Relaxed point defects in ZnBeTe2 (P-4m2)

Each is one defect in a periodic cell, named by the atoms that it adds and removes. Nearby atoms may have rearranged, and its site needn't be the most stable one. Unless it was free, the lattice is the bulk crystal's, which may come from another functional.

Co in place of one Zn atom (Be12CoTe24Zn11, charge +3, atomic moments summing to 1.9 μB), relaxed in r2SCAN+rVV10:
48
Lattice="-4.1325 -8.265 -5.8986 4.1325 -8.265 5.8986 -8.265 4.1325 5.8986" pbc="T T T"
Be -6.243 -6.224 -2.936
Te -2.068 -12.38 -1.603
Te -6.214 -8.266 -1.585
Te -2.061 -8.268 -1.564
Te -2.101 -4.153 -1.606
Te -6.236 -4.15 -1.595
Zn -4.149 -8.271 -0.006
Zn -4.164 -4.152 -0.009
Zn -8.299 -4.146 0.019
Co -0.011 -0.001 0.006
Te -0.012 -14.519 1.576
Te -4.128 -10.341 1.633
Te 0.01 -10.345 1.616
Te -8.259 -6.208 1.601
Te -4.114 -6.207 1.622
Te 0.034 -6.181 1.611
Te -8.271 -2.071 1.586
Te -4.144 -2.07 1.59
Te -0.006 -2.01 1.574
Be -6.213 -10.291 2.932
Be -6.179 -6.192 2.948
Be -2.029 -6.176 2.943
Be -6.206 -2.086 2.941
Be -2.053 -10.341 2.955
Be -10.293 -6.162 2.969
Be -10.305 -2.107 2.968
Be -2.098 -2.041 2.955
Te -6.28 -12.404 4.319
Te -6.176 -8.259 4.312
Te -2.011 -8.257 4.284
Te 2.133 -8.268 4.308
Te -6.204 -4.134 4.299
Te -2.054 -4.109 4.292
Te -6.221 -0.01 4.285
Zn -8.26 -8.261 5.864
Zn -4.081 -8.287 5.874
Zn 0.03 -8.259 5.9
Zn -8.249 -4.131 5.901
Zn -4.134 -4.119 5.87
Zn 0.001 -4.116 5.875
Zn -8.287 0.003 5.861
Zn -4.164 0.015 5.872
Te -4.134 -6.208 7.458
Te -0.021 -6.183 7.504
Te -4.111 -2.049 7.477
Be -6.174 -6.255 8.821
Be -2.112 -6.235 8.816
Be -6.152 -2.016 8.824

Co in place of one Zn atom (Be12CoTe24Zn11, charge -1, atomic moments summing to 1.9 μB), loosely relaxed in r2SCAN+rVV10:
48
Lattice="-4.1325 -8.265 -5.8986 4.1325 -8.265 5.8986 -8.265 4.1325 5.8986" pbc="T T T"
Be -2.083 -10.34 -2.957
Be -6.15 -6.19 -2.962
Be -2.067 -6.184 -2.938
Te -2.053 -12.414 -1.608
Te -6.193 -8.264 -1.602
Te -2.069 -8.267 -1.594
Te -6.193 -4.127 -1.597
Te -2.051 -4.115 -1.591
Zn -0.004 -12.454 0.025
Zn -4.109 -12.402 -0.011
Zn -4.138 -8.271 0.002
Zn -0.004 -8.26 -0.003
Zn -8.301 -4.132 -0.045
Zn -4.124 -4.124 -0.005
Zn 0 -4.067 0.037
Te 0.04 -14.508 1.596
Te -4.138 -10.341 1.597
Te -0.008 -10.341 1.566
Te -8.263 -6.191 1.588
Te -4.133 -6.199 1.589
Te -0.005 -6.185 1.573
Te -8.256 -2.083 1.595
Te -4.117 -2.058 1.586
Te 0.024 -1.99 1.566
Be -2.058 -10.336 2.941
Be -6.201 -6.209 2.949
Be -2.059 -6.205 2.944
Be -6.186 -2.058 2.944
Be -2.018 -2.068 2.928
Be -6.198 -10.378 2.981
Te -6.204 -8.275 4.304
Te -2.069 -8.268 4.299
Te 2.037 -8.279 4.25
Te -6.199 -4.133 4.299
Te -2.052 -4.137 4.294
Te -6.206 0.004 4.307
Te -6.277 -12.404 4.363
Zn -4.135 -8.284 5.902
Zn 0.023 -8.253 5.88
Co 4.006 -8.228 5.878
Zn -4.125 -4.144 5.896
Zn -4.131 -0.002 5.899
Te -4.123 -6.209 7.483
Te 0.016 -6.191 7.495
Te -4.126 -2.073 7.484
Be -6.208 -6.199 8.828
Be -6.206 -2.085 8.834
Be -2.052 -6.165 8.873

Co in place of one Zn atom (Be12CoTe24Zn11, charge -2, atomic moments summing to 1.5 μB), loosely relaxed in r2SCAN+rVV10:
48
Lattice="-4.1325 -8.265 -5.8986 4.1325 -8.265 5.8986 -8.265 4.1325 5.8986" pbc="T T T"
Be -2.119 -10.336 -2.966
Be -6.131 -6.2 -2.976
Be -2.109 -6.188 -2.978
Te -2.054 -12.415 -1.609
Te -6.2 -8.267 -1.589
Te -2.066 -8.259 -1.597
Te -6.156 -4.128 -1.606
Te -2.05 -4.117 -1.603
Zn -8.281 -4.134 -0.061
Zn -4.128 -8.269 -0.004
Zn -0.011 -8.259 0.007
Zn -4.104 -4.108 -0.001
Zn -0.016 -12.464 0.061
Zn -0.013 -4.056 0.064
Te 0.009 -14.568 1.541
Te -4.127 -10.342 1.585
Te -0.003 -10.329 1.594
Te -8.284 -6.187 1.588
Te -4.144 -6.194 1.59
Te -0.012 -6.193 1.596
Te -8.271 -2.081 1.588
Te -4.128 -2.044 1.597
Te -0.002 -1.958 1.555
Be -2.062 -10.333 2.944
Be -6.222 -6.21 2.946
Be -6.202 -2.05 2.942
Be -2.019 -2.062 2.924
Be -6.197 -10.381 2.967
Be 2.065 -10.287 2.976
Be 2.056 -6.251 2.974
Be -2.075 -6.207 2.95
Te -6.237 -12.403 4.326
Te -6.227 -8.279 4.298
Te -2.083 -8.266 4.3
Te 2.112 -8.268 4.337
Te -6.209 -4.133 4.296
Te -2.061 -4.138 4.297
Te -6.215 0.012 4.313
Zn -4.153 -8.273 5.895
Zn 0.039 -8.245 5.853
Zn 0.023 -4.151 5.885
Zn -4.132 -4.147 5.895
Zn -4.137 -0.005 5.907
Te -4.131 -6.202 7.491
Te 0.026 -6.2 7.495
Te -4.138 -2.082 7.492
Be -2.043 -6.162 8.857
Co -4.125 -4.14 11.725

Co in place of one Zn atom (Be12CoTe24Zn11, atomic moments summing to 2.7 μB), loosely relaxed in r2SCAN+rVV10:
48
Lattice="-4.1325 -8.265 -5.8986 4.1325 -8.265 5.8986 -8.265 4.1325 5.8986" pbc="T T T"
Co -4.134 -8.262 -5.895
Be -6.206 -6.204 -2.955
Te -2.07 -12.389 -1.605
Te -6.199 -8.268 -1.602
Te -2.072 -8.264 -1.594
Te -6.206 -4.134 -1.608
Te -2.081 -4.139 -1.598
Zn -4.143 -8.266 0.002
Zn -8.272 -4.142 -0.008
Zn -4.149 -4.139 -0.001
Zn -0.004 -4.126 -0.006
Te -0.004 -14.474 1.574
Te -4.134 -10.334 1.594
Te 0.002 -10.324 1.59
Te -8.259 -6.205 1.589
Te -4.129 -6.201 1.591
Te 0.01 -6.194 1.592
Te -8.26 -2.077 1.588
Te -4.138 -2.069 1.582
Te -0.002 -2.047 1.575
Be -2.063 -10.329 2.947
Be -10.326 -6.191 2.943
Be -6.191 -6.199 2.948
Be -2.057 -6.199 2.945
Be -10.328 -2.072 2.943
Be -6.195 -2.07 2.948
Be -2.072 -2.065 2.942
Be -6.198 -10.327 2.952
Te -6.223 -12.397 4.312
Te -6.195 -8.261 4.303
Te -2.052 -8.262 4.299
Te 2.089 -8.265 4.309
Te -6.196 -4.134 4.302
Te -2.065 -4.132 4.293
Te -6.202 -0.005 4.302
Zn -8.267 -8.26 5.89
Zn -4.123 -8.276 5.898
Zn 0.016 -8.262 5.896
Zn -8.263 -4.123 5.891
Zn -4.129 -4.137 5.899
Zn -0.002 -4.128 5.893
Zn -4.132 -0.007 5.898
Te -4.131 -6.206 7.484
Te -0.008 -6.191 7.486
Te -4.126 -2.068 7.488
Be -6.194 -6.207 8.846
Be -2.07 -6.204 8.849
Be -6.187 -2.061 8.847

Co in place of one Zn atom (Be12CoTe24Zn11, charge +2, atomic moments summing to 1.2 μB), loosely relaxed in r2SCAN+rVV10:
48
Lattice="-4.1325 -8.265 -5.8986 4.1325 -8.265 5.8986 -8.265 4.1325 5.8986" pbc="T T T"
Be -6.254 -6.223 -2.927
Te -2.082 -12.383 -1.597
Te -6.213 -8.267 -1.594
Te -2.067 -8.268 -1.57
Te -2.103 -4.151 -1.612
Te -6.23 -4.148 -1.602
Zn -4.144 -12.385 0.013
Zn -4.152 -8.266 0.013
Zn -8.299 -4.138 0.021
Zn -4.161 -4.147 0.008
Co -0.013 -0.001 0.006
Te -0.015 -14.511 1.57
Te -4.129 -10.33 1.607
Te 0.005 -10.344 1.609
Te -8.256 -6.202 1.601
Te -4.119 -6.201 1.594
Te 0.026 -6.18 1.605
Te -8.269 -2.068 1.589
Te -4.146 -2.073 1.575
Te -0.007 -2.016 1.571
Be -6.2 -10.299 2.939
Be -2.048 -6.177 2.947
Be -2.067 -10.344 2.959
Be -10.29 -6.164 2.961
Be -6.169 -6.191 2.953
Be -10.303 -2.105 2.959
Be -6.199 -2.083 2.953
Be -2.109 -2.044 2.963
Te -6.281 -12.405 4.318
Te -6.168 -8.262 4.307
Te -2.009 -8.26 4.271
Te 2.127 -8.266 4.307
Te -6.197 -4.135 4.301
Te -2.048 -4.114 4.281
Te -6.214 -0.008 4.29
Zn -8.251 -8.259 5.853
Zn -4.073 -8.283 5.882
Zn 0.023 -8.267 5.922
Zn -8.249 -4.129 5.892
Zn -4.122 -4.124 5.879
Zn -8.287 0.004 5.854
Zn -4.153 0.01 5.89
Te -4.132 -6.206 7.467
Te -0.02 -6.195 7.486
Te -4.108 -2.058 7.485
Be -6.172 -6.25 8.814
Be -2.103 -6.232 8.827
Be -6.151 -2.017 8.817

Co in place of one Zn atom (Be12CoTe24Zn11, atomic moments summing to 2.7 μB), relaxed in HSE06:
48
Lattice="-4.1325 -8.265 -5.8986 4.1325 -8.265 5.8986 -8.265 4.1325 5.8986" pbc="T T T"
Co -4.131 -8.262 -5.896
Be -6.198 -6.198 -2.954
Be -2.066 -6.201 -2.949
Te -2.065 -12.401 -1.613
Te -6.211 -8.264 -1.62
Te -2.063 -8.269 -1.618
Te -6.209 -4.137 -1.611
Te -2.063 -4.132 -1.617
Zn -4.137 -8.264 -0.009
Zn -8.281 -4.131 -0.007
Zn -4.134 -4.133 -0.005
Te 0.001 -14.476 1.596
Te -4.13 -10.325 1.605
Te 0 -10.336 1.604
Te -8.263 -6.194 1.603
Te -4.13 -6.199 1.606
Te 0.007 -6.188 1.602
Te -8.269 -2.067 1.606
Te -4.131 -2.062 1.605
Te -0.001 -2.045 1.6
Be -6.195 -10.334 2.948
Be -2.062 -10.335 2.949
Be -10.326 -6.203 2.947
Be -6.195 -6.204 2.95
Be -2.058 -6.2 2.947
Be -6.198 -2.068 2.943
Be -2.066 -2.068 2.949
Te -6.224 -12.4 4.288
Te -6.194 -8.271 4.285
Te -2.07 -8.267 4.282
Te 2.088 -8.266 4.292
Te -6.199 -4.133 4.279
Te -2.07 -4.134 4.284
Te -6.2 -0.002 4.278
Zn -8.262 -8.27 5.894
Zn -4.129 -8.268 5.898
Zn 0.008 -8.265 5.889
Zn -8.262 -4.13 5.897
Zn -4.135 -4.135 5.898
Zn -0.001 -4.132 5.898
Zn -8.265 0.013 5.894
Zn -4.139 0.001 5.897
Te -4.132 -6.202 7.505
Te 0 -6.204 7.504
Te -4.127 -2.066 7.504
Be -6.196 -6.201 8.844
Be -2.067 -6.201 8.844
Be -6.19 -2.067 8.845

Co in place of one Zn atom (Be12CoTe24Zn11, charge -1, atomic moments summing to 1.9 μB), loosely relaxed in HSE06:
48
Lattice="-4.1325 -8.265 -5.8986 4.1325 -8.265 5.8986 -8.265 4.1325 5.8986" pbc="T T T"
Be -2.08 -10.347 -2.954
Be -6.142 -6.19 -2.963
Be -2.075 -6.186 -2.944
Te -2.058 -12.421 -1.618
Te -6.201 -8.265 -1.616
Te -2.06 -8.269 -1.611
Te -6.205 -4.131 -1.606
Te -2.05 -4.117 -1.611
Zn -0.005 -12.456 0.026
Zn -4.132 -8.27 -0.003
Zn 0 -8.265 -0.001
Zn -8.318 -4.129 -0.04
Zn -4.124 -4.115 -0.008
Zn 0.002 -4.059 0.031
Te 0.037 -14.512 1.604
Te -4.129 -10.338 1.604
Te -0.01 -10.346 1.584
Te -8.264 -6.193 1.601
Te -4.131 -6.191 1.605
Te -0.01 -6.179 1.578
Te -8.261 -2.072 1.61
Te -4.113 -2.052 1.614
Te 0.032 -1.99 1.59
Be -2.058 -10.337 2.947
Be 2.053 -10.325 2.935
Be -6.203 -6.213 2.948
Be -2.057 -6.203 2.947
Be 2.051 -6.22 2.932
Be -6.189 -2.058 2.946
Be -2.008 -2.07 2.931
Be -6.19 -10.385 2.971
Te 2.064 -8.273 4.234
Te -6.285 -12.402 4.334
Te -6.208 -8.285 4.281
Te -2.079 -8.267 4.287
Te -6.19 -4.136 4.28
Te -2.067 -4.135 4.283
Te -6.197 0.009 4.285
Zn -4.146 -8.269 5.902
Zn 0.033 -8.26 5.869
Co 4.015 -8.237 5.882
Zn -4.126 -4.139 5.9
Zn 0.012 -4.149 5.895
Zn -4.132 -0.002 5.9
Te -4.126 -6.199 7.511
Te 0.023 -6.212 7.511
Te -4.128 -2.073 7.507
Be -2.047 -6.159 8.87

Co in place of one Zn atom (Be12CoTe24Zn11, charge -2, atomic moments summing to 1.6 μB), relaxed in HSE06:
48
Lattice="-4.1325 -8.265 -5.8986 4.1325 -8.265 5.8986 -8.265 4.1325 5.8986" pbc="T T T"
Be -2.107 -10.345 -2.955
Be -6.147 -6.196 -2.965
Be -2.098 -6.183 -2.958
Te -2.059 -12.417 -1.619
Te -6.201 -8.267 -1.616
Te -2.063 -8.262 -1.623
Te -6.179 -4.13 -1.617
Te -2.054 -4.115 -1.615
Zn -0.011 -12.455 0.037
Zn -4.129 -8.263 -0.009
Zn -0.01 -8.263 0.002
Zn -8.273 -4.13 -0.026
Zn -4.116 -4.118 0
Zn -0.009 -4.069 0.041
Te 0.011 -14.536 1.591
Te -4.122 -10.328 1.595
Te -0.002 -10.342 1.599
Te -8.282 -6.191 1.612
Te -4.138 -6.196 1.612
Te -0.009 -6.185 1.599
Te -8.273 -2.072 1.615
Te -4.127 -2.055 1.618
Te 0 -1.989 1.596
Be -2.061 -10.334 2.944
Be -6.215 -6.209 2.947
Be -6.2 -2.054 2.947
Be -2.028 -2.07 2.937
Be -6.181 -10.363 2.951
Be 2.056 -10.303 2.959
Be -2.067 -6.203 2.95
Be 2.05 -6.233 2.957
Te -6.195 -12.403 4.273
Te -6.218 -8.278 4.279
Te -2.085 -8.267 4.283
Te 2.071 -8.267 4.285
Te -6.207 -4.134 4.278
Te -2.069 -4.137 4.284
Te -6.211 0.011 4.288
Zn -4.153 -8.265 5.902
Zn 0.016 -8.264 5.873
Zn -4.134 -4.137 5.9
Zn 0.009 -4.146 5.894
Zn -4.137 -0.001 5.901
Te -4.129 -6.196 7.52
Te 0.028 -6.214 7.502
Te -4.135 -2.072 7.517
Be -2.033 -6.179 8.845
Co -4.122 -4.133 11.734

Co in place of one Zn atom (Be12CoTe24Zn11, charge +3, atomic moments summing to 2 μB), relaxed in HSE06:
48
Lattice="-4.1325 -8.265 -5.8986 4.1325 -8.265 5.8986 -8.265 4.1325 5.8986" pbc="T T T"
Be -6.237 -6.213 -2.936
Te -2.056 -12.394 -1.612
Te -6.219 -8.265 -1.611
Te -2.063 -8.269 -1.605
Te -6.236 -4.143 -1.61
Te -2.082 -4.143 -1.621
Zn -4.144 -8.259 -0.033
Zn -8.307 -4.137 0.016
Zn -4.151 -4.141 -0.019
Co -0.003 -0.001 0
Te -0.012 -14.496 1.635
Te 0.009 -10.351 1.625
Te -4.121 -10.323 1.634
Te -8.263 -6.202 1.613
Te -4.118 -6.201 1.638
Te 0.031 -6.176 1.625
Te -8.278 -2.068 1.605
Te -4.14 -2.07 1.624
Te 0 -2.037 1.634
Be -6.203 -10.31 2.932
Be -6.191 -6.191 2.948
Be -6.216 -2.079 2.942
Be -2.054 -10.34 2.957
Be -10.295 -6.183 2.966
Be -2.034 -6.182 2.95
Be -10.313 -2.089 2.963
Be -2.084 -2.058 2.962
Te -6.249 -12.403 4.261
Te -6.18 -8.266 4.273
Te -2.049 -8.262 4.274
Te 2.107 -8.269 4.256
Te -6.191 -4.131 4.28
Te -2.071 -4.123 4.287
Te -6.207 -0.003 4.266
Zn -8.245 -8.283 5.865
Zn -4.115 -8.273 5.895
Zn 0.032 -8.269 5.885
Zn -8.252 -4.133 5.881
Zn -4.137 -4.126 5.891
Zn -0.001 -4.12 5.87
Zn -8.272 0.018 5.859
Zn -4.158 0.01 5.89
Te -4.136 -6.197 7.495
Te -0.014 -6.197 7.516
Te -4.114 -2.058 7.501
Be -6.181 -6.239 8.828
Be -2.101 -6.222 8.823
Be -6.154 -2.032 8.832

Co in place of one Zn atom (Be12CoTe24Zn11, charge -3), relaxed in HSE06:
48
Lattice="-4.1325 -8.265 -5.8986 4.1325 -8.265 5.8986 -8.265 4.1325 5.8986" pbc="T T T"
Be -2.148 -10.351 -2.991
Be -6.097 -6.19 -3.015
Be -2.141 -6.177 -3.002
Te -2.049 -12.423 -1.625
Te -6.187 -8.261 -1.622
Te -2.08 -8.261 -1.635
Te -6.173 -4.126 -1.625
Te -2.039 -4.108 -1.617
Zn -8.355 -4.123 -0.112
Zn -4.127 -8.287 -0.007
Zn -0.036 -8.263 0.003
Co -12.386 -4.133 -0.001
Zn -4.105 -4.1 -0.019
Zn -0.025 -12.488 0.098
Zn -0.017 -4.032 0.1
Te 0.014 -14.631 1.508
Te 0.008 -1.891 1.517
Te -4.131 -10.35 1.611
Te 0.009 -10.314 1.617
Te -8.294 -6.18 1.586
Te -4.143 -6.196 1.597
Te -0.006 -6.21 1.618
Te -8.285 -2.08 1.592
Te -4.115 -2.04 1.605
Be -2.052 -10.325 2.945
Be -6.233 -6.22 2.937
Be -1.977 -2.056 2.889
Be -6.205 -2.042 2.93
Be -6.211 -10.425 2.998
Be 2.073 -10.247 3.019
Be 2.06 -6.29 3.017
Be -2.069 -6.221 2.952
Te -6.243 -8.288 4.276
Te -2.077 -8.269 4.306
Te -6.212 -4.134 4.277
Te -2.054 -4.14 4.272
Te -6.224 0.017 4.29
Te -6.371 -12.406 4.376
Te 2.251 -8.266 4.385
Zn 0.123 -8.247 5.814
Zn -4.169 -8.258 5.896
Zn 0.03 -4.166 5.892
Zn -4.122 -4.145 5.895
Zn -4.134 -0.005 5.889
Te -4.132 -6.193 7.516
Te 0.028 -6.215 7.514
Te -4.145 -2.079 7.506
Be -2.042 -6.122 8.891

Co in place of one Zn atom (Be12CoTe24Zn11, charge +2, atomic moments summing to 1.3 μB), relaxed in HSE06:
48
Lattice="-4.1325 -8.265 -5.8986 4.1325 -8.265 5.8986 -8.265 4.1325 5.8986" pbc="T T T"
Be -6.239 -6.216 -2.937
Te -2.078 -12.398 -1.616
Te -6.213 -8.267 -1.612
Te -2.069 -8.269 -1.598
Te -6.222 -4.145 -1.624
Te -2.095 -4.14 -1.619
Zn -4.14 -12.389 0.006
Zn -4.148 -8.262 0.006
Zn -8.292 -4.132 0.018
Zn -4.157 -4.137 0.017
Te -0.009 -14.489 1.623
Te -4.126 -10.324 1.603
Te 0.004 -10.345 1.619
Te -8.258 -6.194 1.614
Te -4.123 -6.199 1.605
Te 0.022 -6.181 1.624
Te -8.275 -2.067 1.612
Te -4.143 -2.066 1.6
Te -0.001 -2.047 1.629
Be -6.187 -10.321 2.943
Be -2.073 -10.343 2.955
Be -10.296 -6.184 2.955
Be -6.178 -6.192 2.952
Be -2.056 -6.184 2.951
Be -10.316 -2.088 2.955
Be -6.204 -2.072 2.952
Be -2.095 -2.056 2.96
Te -6.241 -12.401 4.273
Te -6.175 -8.266 4.272
Te -2.046 -8.266 4.26
Te 2.087 -8.269 4.267
Te -6.19 -4.131 4.277
Te -2.06 -4.123 4.275
Te -6.2 0.003 4.269
Zn -8.248 -8.282 5.854
Zn -4.11 -8.273 5.903
Zn 0.018 -8.267 5.915
Co 4.125 -8.269 5.89
Zn -8.249 -4.132 5.871
Zn -4.129 -4.129 5.894
Zn -8.267 0.016 5.853
Zn -4.148 0.012 5.902
Te -4.134 -6.2 7.498
Te -0.01 -6.199 7.495
Te -4.109 -2.063 7.501
Be -6.181 -6.228 8.828
Be -2.085 -6.21 8.834
Be -6.153 -2.044 8.827
